Relaxed structures: R-3c Ga2O3(01-12) on P-43m Cu3TaS4(110)

3 cells of Ga2O3(01-12) on 2 of Cu3TaS4(110), with [01-1-1] along [001]; the film is strained by +3.0% and +2.4% in the plane and −2.5% along its normal. The learned potential PET-MAD placed the film on the substrate, for up to three pairs of terminations. DFT then relaxed up to 6 Å on each side of the interface, with the rest of the substrate held and the rest of the film rigid, and the same atoms of each slab alone.

The interface (30 Cu, 60 Ga, 90 O, 40 S and 10 Ta atoms), relaxed in r2SCAN+rVV10:
230
Lattice="5.4481 0 0 0 15.4094 0 0 0 50.4" pbc="T T F"
S 4.171 4.212 6.641
S 4.171 11.917 6.641
Cu 2.97 6 7.092
Cu 2.97 13.704 7.092
S 1.366 2.035 8.5
Ta 2.741 3.852 8.456
S 1.366 9.74 8.5
Ta 2.741 11.557 8.456
Cu 0.016 3.923 8.555
S 1.402 5.798 8.642
Cu 0.016 11.628 8.555
S 1.402 13.502 8.642
Cu 2.653 1.918 10.417
S 4.036 3.804 10.372
Cu 2.653 9.622 10.417
S 4.036 11.508 10.372
Cu 2.778 5.724 10.493
S 4.054 7.703 10.492
Cu 2.778 13.429 10.493
S 4.054 15.408 10.492
Cu 0 0 12.371
Ta 2.724 0 12.371
S 1.391 1.885 12.371
S 1.391 5.819 12.371
Cu 0 7.705 12.371
Ta 2.724 7.705 12.371
S 1.391 9.59 12.371
S 1.391 13.524 12.371
S 4.057 0 14.257
Cu 2.724 1.926 14.297
S 4.057 3.852 14.338
Cu 2.724 5.779 14.297
S 4.057 7.705 14.257
Cu 2.724 9.631 14.297
S 4.057 11.557 14.338
Cu 2.724 13.483 14.297
S 1.391 1.967 16.224
Cu 0 3.852 16.224
Ta 2.724 3.852 16.224
S 1.391 5.738 16.224
S 1.391 9.672 16.224
Cu 0 11.557 16.224
Ta 2.724 11.557 16.224
S 1.391 13.443 16.224
Cu 2.724 1.926 18.15
S 4.057 3.852 18.109
Cu 2.724 5.779 18.15
Cu 2.724 9.631 18.15
S 4.057 11.557 18.109
Cu 2.724 13.483 18.15
S 4.057 0 18.19
S 4.057 7.705 18.19
Cu 0 0 20.076
Ta 2.724 0 20.076
S 1.391 1.885 20.076
S 1.391 5.819 20.076
Cu 0 7.705 20.076
Ta 2.724 7.705 20.076
S 1.391 9.59 20.076
S 1.391 13.524 20.076
Cu 2.856 2.005 21.857
Cu 2.753 13.485 21.94
S 4.1 15.406 21.927
S 4.123 3.892 22.017
S 4.02 7.725 21.984
Cu 2.753 5.744 22.064
Cu 2.62 9.654 22.092
S 3.986 11.559 22.061
Cu 0.252 3.709 23.594
S 1.569 1.837 23.69
S 1.295 13.6 23.738
Cu 5.414 11.724 23.852
Ta 2.946 3.609 24.023
S 1.359 9.867 24.048
Ta 2.681 11.734 23.977
S 1.621 5.534 24.144
S 4.489 2.807 25.596
S 4.085 12.229 25.728
Cu 2.264 13.772 25.687
Cu 0.919 4.182 25.922
O 2.174 4.194 27.502
O 2.314 14.473 27.464
O 5.028 15.379 27.547
O 5.018 5.144 27.569
O 2.371 9.261 27.577
O 5.1 10.22 27.609
Ga 4.088 3.456 27.789
Ga 4.232 13.695 27.828
Ga 1.344 0.646 27.961
Ga 1.367 5.859 28.028
Ga 4.166 8.636 27.97
Ga 1.455 10.868 27.955
O 2.864 1.786 28.431
O 0.187 2.304 28.5
O 2.928 6.907 28.489
O 0.228 7.481 28.471
O 2.926 12.049 28.511
O 0.271 12.59 28.473
Ga 4.342 0.786 29.208
Ga 1.663 3.299 29.259
Ga 4.368 5.879 29.267
Ga 1.726 8.467 29.276
Ga 4.448 11.069 29.263
Ga 1.762 13.562 29.264
O 3.655 4.087 29.633
O 3.701 14.362 29.64
O 0.969 5.082 29.733
O 3.739 9.266 29.739
O 1.031 10.23 29.739
O 1.039 15.32 29.702
O 4.575 1.516 30.981
O 1.862 2.522 31.01
O 4.581 6.661 31.005
O 1.864 7.662 31.015
O 4.603 11.816 31.012
O 1.885 12.802 31.031
Ga 1.132 0.735 31.386
Ga 3.849 3.3 31.368
Ga 1.137 5.886 31.412
Ga 3.877 8.448 31.416
Ga 1.162 11.028 31.419
Ga 3.861 13.592 31.383
O 5.326 4.311 32.117
O 2.618 4.866 32.117
O 5.345 9.457 32.141
O 2.623 10.002 32.144
O 5.339 14.598 32.118
O 2.622 15.142 32.118
Ga 4.1 0.745 32.817
Ga 1.376 3.303 32.818
Ga 4.1 5.881 32.817
Ga 1.376 8.44 32.818
Ga 4.1 11.018 32.817
Ga 1.376 13.576 32.818
O 0.629 1.521 33.163
O 3.352 2.532 33.164
O 0.629 6.657 33.163
O 3.352 7.668 33.164
O 0.629 11.794 33.163
O 3.352 12.805 33.164
O 1.547 4.088 34.563
O 4.27 5.102 34.562
O 1.547 9.225 34.563
O 4.27 10.238 34.562
O 1.547 14.361 34.563
O 4.27 15.375 34.562
Ga 0.796 0.74 34.91
Ga 3.52 3.32 34.909
Ga 0.796 5.876 34.91
Ga 3.52 8.457 34.909
Ga 0.796 11.013 34.91
Ga 3.52 13.593 34.909
O 2.283 1.748 35.634
O 5.007 2.304 35.633
O 2.283 6.885 35.634
O 5.007 7.44 35.633
O 2.283 12.021 35.634
O 5.007 12.577 35.633
Ga 3.768 0.735 36.358
Ga 1.045 3.313 36.357
Ga 3.768 5.871 36.358
Ga 1.045 8.45 36.357
Ga 3.768 11.008 36.358
Ga 1.045 13.586 36.357
O 3.022 4.089 36.703
O 0.296 5.1 36.704
O 3.022 9.226 36.703
O 0.296 10.237 36.704
O 3.022 14.362 36.703
O 0.296 15.373 36.704
O 3.939 1.52 38.103
O 1.215 2.534 38.102
O 3.939 6.657 38.103
O 1.215 7.67 38.102
O 3.939 11.793 38.103
O 1.215 12.806 38.102
Ga 0.464 0.752 38.449
Ga 3.188 3.308 38.45
Ga 0.464 5.888 38.449
Ga 3.188 8.444 38.45
Ga 0.464 11.025 38.449
Ga 3.188 13.581 38.45
O 4.676 4.317 39.174
O 1.951 4.872 39.173
O 4.676 9.453 39.174
O 1.951 10.008 39.173
O 4.676 14.589 39.174
O 1.951 15.145 39.173
Ga 3.435 0.735 39.888
Ga 0.712 3.321 39.889
Ga 3.435 5.872 39.888
Ga 0.712 8.458 39.889
Ga 3.435 11.008 39.888
Ga 0.712 13.594 39.889
O 5.423 1.543 40.272
O 2.698 2.513 40.273
O 5.423 6.68 40.272
O 2.698 7.649 40.273
O 5.423 11.816 40.272
O 2.698 12.785 40.273
O 0.873 4.143 41.58
O 3.597 5.052 41.581
O 0.873 9.279 41.58
O 3.597 10.188 41.581
O 0.873 14.416 41.58
O 3.597 15.325 41.581
Ga 0.141 0.819 42.043
Ga 2.865 3.239 42.043
Ga 0.141 5.955 42.043
Ga 2.865 8.375 42.043
Ga 0.141 11.092 42.043
Ga 2.865 13.512 42.043
O 1.701 1.704 42.823
O 4.427 2.353 42.818
O 1.701 6.84 42.823
O 4.427 7.489 42.818
O 1.701 11.977 42.823
O 4.427 12.626 42.818
Ga 3.121 0.514 43.339
Ga 0.396 3.544 43.338
Ga 3.121 5.651 43.339
Ga 0.396 8.681 43.338
Ga 3.121 10.787 43.339
Ga 0.396 13.817 43.338
O 4.936 0.002 43.768
O 2.213 4.055 43.766
O 4.936 5.138 43.768
O 2.213 9.192 43.766
O 4.936 10.274 43.768
O 2.213 14.328 43.766

The strained slab of R-3c Ga2O3(01-12) alone (60 Ga and 90 O atoms), relaxed in r2SCAN+rVV10:
150
Lattice="5.4481 0 0 0 15.4094 0 0 0 30.24" pbc="T T F"
O 2.359 4.068 7.012
O 5.083 5.133 7.011
O 2.359 9.203 7.012
O 5.083 10.269 7.011
O 2.359 14.341 7.012
O 5.083 15.406 7.012
Ga 1.446 0.523 7.432
Ga 4.171 3.542 7.432
Ga 1.447 5.659 7.431
Ga 4.171 8.678 7.432
Ga 1.447 10.795 7.432
Ga 4.17 13.815 7.432
O 2.874 1.714 7.941
O 0.149 2.35 7.942
O 2.874 6.851 7.942
O 0.15 7.486 7.942
O 2.873 11.987 7.942
O 0.15 12.623 7.942
Ga 4.426 0.822 8.719
Ga 1.702 3.243 8.718
Ga 4.426 5.958 8.718
Ga 1.702 8.379 8.719
Ga 4.426 11.094 8.718
Ga 1.702 13.516 8.718
O 3.723 4.147 9.192
O 0.999 5.054 9.191
O 3.723 9.283 9.192
O 0.999 10.19 9.192
O 3.723 14.42 9.192
O 0.998 15.327 9.192
O 4.6 1.547 10.483
O 1.876 2.518 10.482
O 4.599 6.683 10.482
O 1.877 7.654 10.482
O 4.599 11.82 10.483
O 1.876 12.791 10.482
Ga 1.153 0.739 10.878
Ga 3.877 3.326 10.879
Ga 1.153 5.875 10.878
Ga 3.877 8.463 10.879
Ga 1.153 11.012 10.878
Ga 3.877 13.599 10.879
O 5.353 4.332 11.611
O 2.628 4.87 11.61
O 5.353 9.468 11.611
O 2.629 10.007 11.61
O 5.353 14.605 11.611
O 2.628 15.143 11.61
Ga 4.11 0.752 12.296
Ga 1.386 3.311 12.297
Ga 4.11 5.889 12.296
Ga 1.386 8.447 12.297
Ga 4.11 11.025 12.296
Ga 1.386 13.584 12.297
O 0.64 1.528 12.642
O 3.362 2.539 12.643
O 0.64 6.665 12.642
O 3.362 7.676 12.643
O 0.64 11.801 12.642
O 3.362 12.812 12.643
O 1.557 4.096 14.042
O 4.281 5.109 14.041
O 1.557 9.232 14.042
O 4.281 10.246 14.041
O 1.557 14.369 14.042
O 4.281 15.382 14.041
Ga 0.806 0.747 14.389
Ga 3.53 3.328 14.388
Ga 0.806 5.884 14.389
Ga 3.53 8.464 14.388
Ga 0.806 11.02 14.389
Ga 3.53 13.601 14.388
O 2.293 1.756 15.113
O 5.017 2.311 15.112
O 2.293 6.892 15.113
O 5.017 7.448 15.112
O 2.293 12.029 15.113
O 5.017 12.584 15.112
Ga 3.779 0.742 15.837
Ga 1.055 3.321 15.836
Ga 3.779 5.879 15.837
Ga 1.055 8.457 15.836
Ga 3.779 11.015 15.837
Ga 1.055 13.594 15.836
O 3.032 4.096 16.182
O 0.307 5.108 16.183
O 3.032 9.233 16.182
O 0.307 10.244 16.183
O 3.032 14.37 16.182
O 0.307 15.381 16.183
O 3.949 1.528 17.582
O 1.225 2.541 17.581
O 3.949 6.664 17.582
O 1.225 7.678 17.581
O 3.949 11.801 17.582
O 1.225 12.814 17.581
Ga 0.475 0.759 17.928
Ga 3.198 3.316 17.929
Ga 0.475 5.896 17.928
Ga 3.198 8.452 17.929
Ga 0.475 11.032 17.928
Ga 3.198 13.588 17.929
O 4.686 4.324 18.653
O 1.961 4.88 18.652
O 4.686 9.46 18.653
O 1.961 10.016 18.652
O 4.686 14.597 18.653
O 1.961 15.152 18.652
Ga 3.445 0.743 19.367
Ga 0.722 3.329 19.368
Ga 3.445 5.879 19.367
Ga 0.722 8.465 19.368
Ga 3.445 11.016 19.367
Ga 0.722 13.602 19.368
O 5.433 1.551 19.751
O 2.708 2.52 19.752
O 5.433 6.687 19.751
O 2.708 7.656 19.752
O 5.433 11.824 19.751
O 2.708 12.793 19.752
O 0.884 4.15 21.059
O 3.607 5.059 21.059
O 0.884 9.287 21.059
O 3.607 10.196 21.059
O 0.884 14.423 21.059
O 3.607 15.332 21.059
Ga 0.151 0.827 21.523
Ga 2.876 3.246 21.522
Ga 0.151 5.963 21.523
Ga 2.876 8.383 21.522
Ga 0.151 11.099 21.523
Ga 2.876 13.519 21.522
O 1.712 1.711 22.302
O 4.437 2.36 22.297
O 1.712 6.848 22.302
O 4.437 7.497 22.297
O 1.712 11.984 22.302
O 4.437 12.633 22.297
Ga 3.132 0.522 22.818
Ga 0.407 3.551 22.817
Ga 3.132 5.658 22.818
Ga 0.407 8.688 22.817
Ga 3.132 10.795 22.818
Ga 0.407 13.825 22.817
O 4.946 0.009 23.247
O 2.223 4.063 23.245
O 4.946 5.146 23.247
O 2.223 9.199 23.245
O 4.946 10.282 23.247
O 2.223 14.336 23.245
